Relaxed surfaces of RuTh2 (I4/mcm)

Miller indices refer to the conventional cell with roughly a = 7.2 Å, c = 5.9 Å. A slab's termination, or an adsorbate's site, needn't be the most stable one. Unless it was free, the lattice is the bulk crystal's, which may come from another functional.

A (001) slab (10 Ru and 20 Th atoms), relaxed in r2SCAN with the first 12 atoms held:
30
Lattice="7.0284 0 0 0 7.0284 0 0 0 29.5362" pbc="T T F"
Ru 0 0 12.449
Ru 3.514 3.514 12.449
Th 2.31 1.204 13.995
Th 5.824 2.31 13.995
Th 1.204 4.719 13.995
Th 4.719 5.824 13.995
Ru 0 0 15.541
Ru 3.514 3.514 15.541
Th 4.719 1.204 17.087
Th 1.204 2.31 17.087
Th 5.824 4.719 17.087
Th 2.31 5.824 17.087
Th 2.323 1.192 7.977
Th 5.837 2.323 7.977
Th 1.192 4.706 7.977
Th 4.706 5.837 7.977
Ru 0 0 9.202
Ru 3.514 3.514 9.202
Th 4.683 1.169 10.955
Th 1.169 2.346 10.955
Th 5.86 4.683 10.955
Th 2.346 5.86 10.955
Ru 0 0 18.499
Ru 3.514 3.514 18.499
Th 2.199 1.315 20.335
Th 5.713 2.199 20.335
Th 1.315 4.829 20.335
Th 4.829 5.713 20.335
Ru 0 0 21.361
Ru 3.514 3.514 21.361

A (112) slab (10 Ru and 20 Th atoms), relaxed in r2SCAN:
30
Lattice="5.8535 0 0 0 9.9397 0 0 0 27.9224" pbc="T T F"
Th 1.397 2.485 7.971
Th 5.192 5.574 8.681
Th 5.192 9.336 8.681
Ru 2.288 0.278 8.892
Ru 2.288 4.692 8.892
Th 4.117 2.485 9.946
Th 2.497 7.455 9.978
Ru 4.179 5.149 11.247
Ru 4.179 9.76 11.247
Th 1.193 0.783 11.425
Th 1.193 4.186 11.425
Th 5.56 7.455 12.118
Th 4.248 2.485 13.18
Ru 5.718 5.204 13.961
Th 2.792 5.727 13.961
Th 2.792 9.183 13.961
Ru 5.718 9.705 13.961
Th 1.335 2.485 14.743
Th 0.023 7.455 15.804
Th 4.39 0.783 16.497
Th 4.39 4.186 16.497
Ru 1.404 5.149 16.675
Ru 1.404 9.76 16.675
Th 3.086 7.455 17.945
Th 1.466 2.485 17.976
Ru 3.295 0.278 19.03
Ru 3.295 4.692 19.03
Th 0.391 5.574 19.241
Th 0.391 9.336 19.241
Th 4.186 2.485 19.952

A (001) slab (20 Ru and 40 Th atoms), relaxed in r2SCAN:
60
Lattice="7.0284 0 0 0 14.0569 0 0 0 31.0824" pbc="T T F"
Ru 0.164 0.342 8.235
Ru 3.646 10.555 8.415
Th 4.991 1.317 9.25
Th 1.364 2.412 9.211
Th 5.903 11.898 9.292
Th 2.352 12.92 9.261
Th 4.833 8.411 9.366
Th 1.392 9.448 9.399
Th 5.879 4.852 9.541
Th 2.386 5.99 9.523
Ru 3.552 3.592 10.477
Ru 0.054 7.124 10.65
Ru 0.21 0.157 11.072
Ru 3.651 10.668 11.262
Th 2.314 1.255 12.343
Th 5.871 2.416 12.374
Th 1.266 11.784 12.443
Th 4.817 12.925 12.449
Th 1.203 4.763 12.473
Th 4.699 5.933 12.499
Th 2.394 8.301 12.458
Th 5.9 9.413 12.486
Ru 3.489 3.468 13.667
Ru 0.035 7.098 13.944
Ru 6.93 0.025 14.025
Ru 3.567 10.622 14.307
Th 4.764 1.231 15.499
Th 1.188 2.305 15.455
Th 5.817 4.736 15.527
Th 2.321 5.824 15.548
Th 4.707 8.233 15.535
Th 1.211 9.321 15.556
Th 5.841 11.752 15.628
Th 2.264 12.826 15.583
Ru 3.462 3.435 16.776
Ru 6.993 6.959 17.138
Ru 0.098 14.032 17.057
Ru 3.539 10.589 17.416
Th 2.212 1.131 18.633
Th 5.762 2.273 18.639
Th 1.129 4.644 18.597
Th 4.634 5.756 18.624
Th 2.329 8.124 18.584
Th 5.826 9.294 18.61
Th 1.158 11.641 18.709
Th 4.714 12.802 18.739
Ru 3.378 3.389 19.82
Ru 6.818 13.9 20.01
Ru 6.974 6.932 20.433
Ru 3.476 10.465 20.605
Th 1.149 9.205 21.541
Th 4.643 8.067 21.559
Th 5.637 4.609 21.684
Th 2.195 5.646 21.717
Th 4.677 1.137 21.821
Th 1.126 2.158 21.791
Th 2.037 12.74 21.832
Th 5.665 11.645 21.872
Ru 3.382 3.502 22.668
Ru 6.865 13.715 22.847

A (114) slab (22 Ru and 44 Th atoms), relaxed in r2SCAN:
66
Lattice="9.9397 0 0 -4.9699 10.4097 0 0 0 31.8607" pbc="T T F"
Ru 4.556 9.706 8.25
Th 2.306 5.154 8.332
Th -1.016 7.095 8.631
Th 5.405 7.218 8.653
Th 2.222 8.941 9.051
Ru 4.506 4.509 9.335
Th -2.732 10.139 9.52
Ru 0.088 4.574 9.582
Th 9.127 1.575 9.745
Th 5.413 1.73 9.76
Ru -0.122 9.001 10.384
Th 7.288 4.611 10.668
Th 2.252 2.896 10.879
Ru 4.65 8.977 11.006
Th 0.597 6.234 11.632
Th 4.012 6.092 11.664
Th -2.688 7.753 11.968
Ru 4.933 3.248 12.067
Ru -0.275 3.228 12.34
Th 2.432 9.256 12.46
Th 4.095 0.487 12.821
Th 0.672 0.509 12.962
Th 7.364 2.231 13.271
Ru 0.069 8.208 13.549
Ru 4.898 8.087 13.893
Th 2.453 3.593 14.118
Th -0.846 5.252 14.506
Th 5.74 5.283 14.498
Ru 5.08 2.336 14.981
Th 2.47 6.848 15.065
Ru -0.112 2.306 15.29
Th -2.486 8.409 15.349
Th 0.738 10.074 15.849
Th 4.232 9.979 16.011
Th 2.486 1.234 16.512
Ru 0.112 7.337 16.571
Th 7.47 2.795 16.796
Ru 4.86 7.307 16.88
Th 0.846 4.391 17.355
Th 4.2 4.36 17.363
Th -2.453 6.05 17.742
Ru 5.042 1.556 17.968
Ru -0.069 1.435 18.312
Th 2.576 7.412 18.589
Th -0.672 9.134 18.898
Th -4.095 9.156 19.04
Th 7.508 0.387 19.401
Ru 0.275 6.415 19.521
Ru 5.007 6.395 19.794
Th 2.688 1.89 19.893
Th -0.597 3.409 20.229
Th 5.927 3.55 20.197
Ru 5.289 0.666 20.855
Th -2.252 6.747 20.981
Th 2.652 5.032 21.193
Ru 0.122 0.642 21.477
Th 4.527 7.913 22.101
Th 0.812 8.068 22.115
Ru -0.088 5.069 22.279
Th -2.238 9.914 22.341
Ru 5.434 5.134 22.526
Th 7.717 0.702 22.81
Th 4.535 2.425 23.207
Th 1.016 2.548 23.229
Th 7.634 4.489 23.529
Ru 0.414 10.347 23.611

A (102) slab (16 Ru and 32 Th atoms), relaxed in r2SCAN:
48
Lattice="7.0284 0 0 0 15.3574 0 0 0 26.9424" pbc="T T F"
Ru 0.018 12.835 8.158
Th 5.725 2.752 8.34
Th 1.288 10.666 8.404
Th 2.254 4.054 8.841
Th 4.838 11.514 8.855
Ru 3.66 1.643 9.34
Ru 3.264 9.239 9.388
Th 4.702 6.507 9.503
Th 2.151 14.098 9.452
Th 1.279 7.283 10.084
Th 5.657 14.834 10.07
Ru 6.968 4.32 10.187
Ru 0.09 11.9 10.822
Th 1.135 1.714 11.182
Th 5.872 9.399 11.373
Th 4.698 2.808 11.618
Th 2.327 10.447 11.744
Ru 3.483 15.295 11.977
Ru 3.552 7.698 12.052
Th 2.362 5.121 12.377
Th 4.737 12.708 12.558
Th 5.849 6.086 12.784
Th 1.235 13.777 12.881
Ru 6.944 3.384 13.211
Ru 0.084 10.934 13.731
Th 5.793 0.541 14.061
Th 1.18 8.232 14.159
Th 2.292 1.61 14.384
Th 4.666 9.197 14.566
Ru 3.476 6.62 14.89
Ru 3.546 14.381 14.965
Th 4.702 3.871 15.198
Th 2.331 11.51 15.325
Th 1.157 4.919 15.569
Th 5.893 12.604 15.76
Ru 6.938 2.418 16.12
Ru 0.06 9.998 16.755
Th 5.749 7.035 16.858
Th 1.371 14.842 16.872
Th 2.326 7.811 17.439
Th 4.878 0.22 17.49
Ru 3.764 5.079 17.555
Ru 3.368 12.675 17.602
Th 2.191 2.804 18.088
Th 4.775 10.264 18.101
Th 5.74 3.652 18.539
Th 1.304 11.566 18.603
Ru 7.01 1.483 18.785
